Relaxed structures from a DFT study of Zn on Pt's site at the coherent twin boundary on (111) in Pt (Fm-3m)

They can include metastable forms and reference structures, such as a clean host or a free molecule. Learned potentials proposed many of the starting structures, and made any amorphous part.

A guest at one site (Pt191Zn), relaxed in r2SCAN:
192
Lattice="8.3613 -4.8274 0 0 9.6548 0 0 0 36.4897" pbc="T T T"
Pt 5.558 -3.209 2.232
Pt 1.375 -0.794 2.201
Pt 4.165 -0.791 2.23
Pt 6.964 -0.825 2.23
Pt 0 1.588 2.201
Pt 2.803 1.618 2.232
Pt 5.594 1.616 2.23
Pt 1.397 4.002 2.23
Pt 4.197 4.036 2.23
Pt 6.986 4.033 2.201
Pt 0 6.418 2.232
Pt 2.768 6.444 2.23
Pt 6.968 -4.023 4.485
Pt 2.792 -1.612 4.513
Pt 5.573 -1.608 4.509
Pt 1.393 0.804 4.485
Pt 4.182 0.805 4.509
Pt 6.968 0.803 4.509
Pt 0 3.224 4.513
Pt 2.789 3.219 4.509
Pt 5.57 3.216 4.513
Pt 1.394 5.63 4.509
Pt 4.179 5.633 4.509
Pt 0 8.046 4.485
Pt 4.184 -2.416 6.786
Pt 6.97 -2.416 6.776
Pt 0 0 6.762
Pt 2.784 -0.001 6.776
Pt 5.574 0 6.782
Pt 1.392 2.411 6.776
Pt 4.177 2.412 6.786
Pt 6.969 2.417 6.776
Pt 0 4.832 6.786
Pt 2.787 4.827 6.782
Pt 5.577 4.827 6.776
Pt 1.393 7.244 6.776
Pt 5.573 -3.217 9.08
Pt 1.393 -0.804 9.076
Pt 4.18 -0.804 9.084
Pt 6.967 -0.805 9.084
Pt 0 1.609 9.076
Pt 2.789 1.61 9.08
Pt 5.575 1.609 9.084
Pt 1.394 4.022 9.084
Pt 4.181 4.023 9.084
Pt 6.968 4.023 9.076
Pt 0 6.435 9.08
Pt 2.787 6.436 9.084
Pt 4.18 -2.414 11.385
Pt 6.968 -2.415 11.382
Pt 0 0 11.379
Pt 2.786 0 11.382
Pt 5.574 0 11.386
Pt 1.393 2.413 11.382
Pt 4.181 2.414 11.385
Pt 6.969 2.415 11.382
Pt 0 4.827 11.385
Pt 2.787 4.827 11.386
Pt 5.575 4.828 11.382
Pt 1.393 7.242 11.382
Pt 6.968 -4.023 13.654
Pt 2.787 -1.609 13.655
Pt 5.575 -1.609 13.656
Pt 1.393 0.804 13.654
Pt 4.18 0.804 13.656
Pt 6.968 0.805 13.656
Pt 0 3.218 13.655
Pt 2.786 3.218 13.656
Pt 5.574 3.218 13.655
Pt 1.394 5.633 13.656
Pt 4.181 5.632 13.656
Pt 0 8.046 13.654
Pt 5.574 -3.218 15.931
Pt 1.393 -0.805 15.93
Pt 4.181 -0.805 15.931
Pt 6.968 -0.805 15.931
Pt 0 1.609 15.93
Pt 2.787 1.609 15.931
Pt 5.574 1.609 15.931
Pt 1.393 4.023 15.931
Pt 4.181 4.023 15.931
Pt 6.968 4.023 15.93
Pt 0 6.437 15.931
Pt 2.787 6.437 15.931
Pt 4.181 -2.414 18.208
Pt 6.968 -2.414 18.208
Pt 0 0 18.208
Pt 2.787 0 18.208
Pt 5.574 0 18.208
Pt 1.393 2.413 18.208
Pt 4.181 2.414 18.208
Pt 6.968 2.414 18.208
Pt 0 4.827 18.208
Pt 2.787 4.827 18.208
Pt 5.575 4.827 18.208
Pt 1.393 7.241 18.208
Pt 6.968 -4.023 20.486
Pt 2.787 -1.609 20.485
Pt 5.574 -1.609 20.484
Pt 1.393 0.805 20.486
Pt 4.181 0.805 20.484
Pt 6.968 0.805 20.484
Pt 0 3.218 20.485
Pt 2.787 3.218 20.484
Pt 5.574 3.218 20.485
Pt 1.393 5.632 20.484
Pt 4.181 5.632 20.484
Pt 0 8.046 20.486
Pt 5.574 -3.218 22.76
Pt 1.393 -0.804 22.762
Pt 4.18 -0.804 22.759
Pt 6.968 -0.805 22.759
Pt 0 1.609 22.762
Pt 2.787 1.609 22.76
Pt 5.575 1.609 22.759
Pt 1.394 4.022 22.759
Pt 4.181 4.023 22.759
Pt 6.968 4.023 22.762
Pt 0 6.437 22.76
Pt 2.786 6.437 22.759
Pt 4.181 -2.414 25.03
Pt 6.969 -2.415 25.034
Pt 0 0 25.036
Pt 2.786 0 25.034
Pt 5.574 0 25.029
Pt 1.393 2.413 25.034
Pt 4.18 2.414 25.03
Pt 6.968 2.415 25.034
Pt 0 4.828 25.03
Pt 2.787 4.827 25.029
Pt 5.575 4.827 25.034
Pt 1.393 7.242 25.034
Pt 6.968 -4.023 27.339
Pt 2.789 -1.61 27.335
Pt 5.575 -1.609 27.332
Pt 1.393 0.804 27.339
Pt 4.18 0.804 27.332
Pt 6.967 0.805 27.332
Pt 0 3.22 27.335
Pt 2.787 3.218 27.332
Pt 5.573 3.217 27.335
Pt 1.394 5.632 27.332
Pt 4.181 5.631 27.332
Pt 0 8.046 27.339
Pt 4.177 -2.412 29.629
Pt 6.969 -2.417 29.639
Pt 2.784 0.001 29.639
Pt 5.574 0 29.634
Pt 1.393 2.411 29.639
Pt 4.184 2.416 29.629
Pt 6.97 2.416 29.639
Pt 0 4.823 29.629
Pt 2.787 4.827 29.634
Pt 5.577 4.828 29.639
Pt 1.392 7.243 29.639
Pt 0 0 29.654
Pt 5.57 -3.216 31.902
Pt 1.393 -0.804 31.931
Pt 4.182 -0.805 31.907
Pt 6.968 -0.803 31.907
Pt 0 1.609 31.931
Pt 2.792 1.612 31.902
Pt 5.573 1.608 31.907
Pt 1.394 4.025 31.907
Pt 4.179 4.022 31.907
Pt 6.968 4.023 31.931
Pt 0 6.431 31.902
Pt 2.789 6.436 31.907
Pt 6.986 -4.033 34.214
Pt 2.803 -1.618 34.183
Pt 5.594 -1.616 34.185
Pt 1.375 0.794 34.214
Pt 4.165 0.791 34.185
Pt 6.964 0.825 34.185
Pt 0 3.236 34.183
Pt 2.768 3.211 34.185
Pt 5.558 3.209 34.183
Pt 4.197 5.619 34.185
Pt 1.397 5.653 34.185
Pt 0 8.067 34.214
Pt 4.181 -2.414 36.453
Pt 6.984 -2.441 36.453
Zn 0 0 36.453
Pt 2.755 0 36.453
Pt 5.574 0 36.453
Pt 1.378 2.386 36.453
Pt 4.181 2.414 36.453
Pt 6.984 2.441 36.453
Pt 0 4.827 36.453
Pt 2.787 4.827 36.453
Pt 5.606 4.827 36.453
Pt 1.378 7.268 36.453
